Relaxed crystal structures

AcRuSb2 (P4/nmm), relaxed in r2SCAN:
{"group": "P4/nmm", "origin": 2, "cell": {"a": 4.505, "c": 10.685}, "sites": [["Ac", "2c", 0.25, 0.25, 0.2498], ["Ru", "2a", 0.75, 0.25, 0], ["Sb", "2b", 0.75, 0.25, 0.5], ["Sb", "2c", 0.25, 0.25, 0.8738]]}

AcRuGe2 (Cmcm), relaxed in r2SCAN:
{"group": "Cmcm", "cell": {"a": 4.432, "b": 18.204, "c": 4.349}, "sites": [["Ac", "4c", 0, 0.1075, 0.25], ["Ru", "4c", 0, 0.7496, 0.25], ["Ge", "4c", 0, 0.4624, 0.25], ["Ge", "4c", 0, 0.3095, 0.25]]}

ThRuGe2 (Cmcm), relaxed in r2SCAN:
{"group": "Cmcm", "cell": {"a": 4.263, "b": 17.232, "c": 4.328}, "sites": [["Th", "4c", 0, 0.1122, 0.25], ["Ru", "4c", 0, 0.7483, 0.25], ["Ge", "4c", 0, 0.4665, 0.25], ["Ge", "4c", 0, 0.3188, 0.25]]}

AcRuSn2 (Cmcm), relaxed in r2SCAN:
{"group": "Cmcm", "cell": {"a": 4.625, "b": 19.739, "c": 4.674}, "sites": [["Ac", "4c", 0, 0.1186, 0.25], ["Ru", "4c", 0, 0.7474, 0.25], ["Sn", "4c", 0, 0.46, 0.25], ["Sn", "4c", 0, 0.3103, 0.25]]}

AcRuSn2 (P21/m), relaxed in r2SCAN:
{"group": "P2_1/m", "cell": {"a": 4.691, "b": 4.633, "c": 10.096, "beta": 104.41}, "sites": [["Ac", "2e", 0.1076, 0.25, 0.246], ["Ru", "2e", 0.7478, 0.25, 0.4995], ["Sn", "2e", 0.5789, 0.25, 0.9332], ["Sn", "2e", 0.3156, 0.25, 0.6267]]}

ThRuSi2 (Cmcm), relaxed in r2SCAN:
{"group": "Cmcm", "cell": {"a": 4.239, "b": 16.744, "c": 4.164}, "sites": [["Th", "4c", 0, 0.1067, 0.25], ["Ru", "4c", 0, 0.7512, 0.25], ["Si", "4c", 0, 0.465, 0.25], ["Si", "4c", 0, 0.3176, 0.25]]}

PaRuSi2 (Cmcm), relaxed in r2SCAN:
{"group": "Cmcm", "cell": {"a": 4.081, "b": 16.357, "c": 4.141}, "sites": [["Pa", "4c", 0, 0.1067, 0.25], ["Ru", "4c", 0, 0.7496, 0.25], ["Si", "4c", 0, 0.4668, 0.25], ["Si", "4c", 0, 0.3226, 0.25]]}

AcRuGa2 (Cmcm), relaxed in r2SCAN:
{"group": "Cmcm", "cell": {"a": 4.557, "b": 17.599, "c": 4.454}, "sites": [["Ac", "4c", 0, 0.1207, 0.25], ["Ru", "4c", 0, 0.7513, 0.25], ["Ga", "4c", 0, 0.466, 0.25], ["Ga", "4c", 0, 0.3126, 0.25]]}

AcRuGa2 (Cmcm), relaxed in r2SCAN:
{"group": "Cmcm", "cell": {"a": 4.012, "b": 10.857, "c": 7.88}, "sites": [["Ac", "4c", 0, 0.4454, 0.25], ["Ru", "4c", 0, 0.7165, 0.25], ["Ga", "8f", 0, 0.1718, 0.0502]]}

Ac2Ru2Sn4H (Pm), no spin, relaxed in r2SCAN:
{"group": "Pm", "cell": {"a": 4.668, "b": 4.623, "c": 10.384, "beta": 103.99}, "sites": [["Ac", "1a", 0.1076, 0, 0.246], ["Ac", "1b", 0.8972, 0.5, 0.7486], ["Ru", "1a", 0.7487, 0, 0.4948], ["Ru", "1b", 0.2499, 0.5, 0.4963], ["Sn", "1a", 0.4792, 0, 0.9157], ["Sn", "1b", 0.492, 0.5, 0.0781], ["Sn", "1a", 0.3139, 0, 0.6149], ["Sn", "1b", 0.685, 0.5, 0.3755], ["H", "1a", 0.8695, 0, 0.884]]}

AcRuGa2 (Cmcm), relaxed in r2SCAN:
{"group": "Cmcm", "cell": {"a": 4.509, "b": 18.001, "c": 4.366}, "sites": [["Ac", "4c", 0, 0.1089, 0.25], ["Ga", "4c", 0, 0.751, 0.25], ["Ga", "4c", 0, 0.4594, 0.25], ["Ru", "4c", 0, 0.3178, 0.25]]}

AcRuGa2 (P21/m), relaxed in r2SCAN:
{"group": "P2_1/m", "cell": {"a": 4.782, "b": 4.455, "c": 8.767, "beta": 108.56}, "sites": [["Ac", "2e", 0.3687, 0.25, 0.788], ["Ru", "2e", 0.1098, 0.25, 0.3907], ["Ga", "2e", 0.0559, 0.25, 0.0997], ["Ga", "2e", 0.679, 0.25, 0.5015]]}
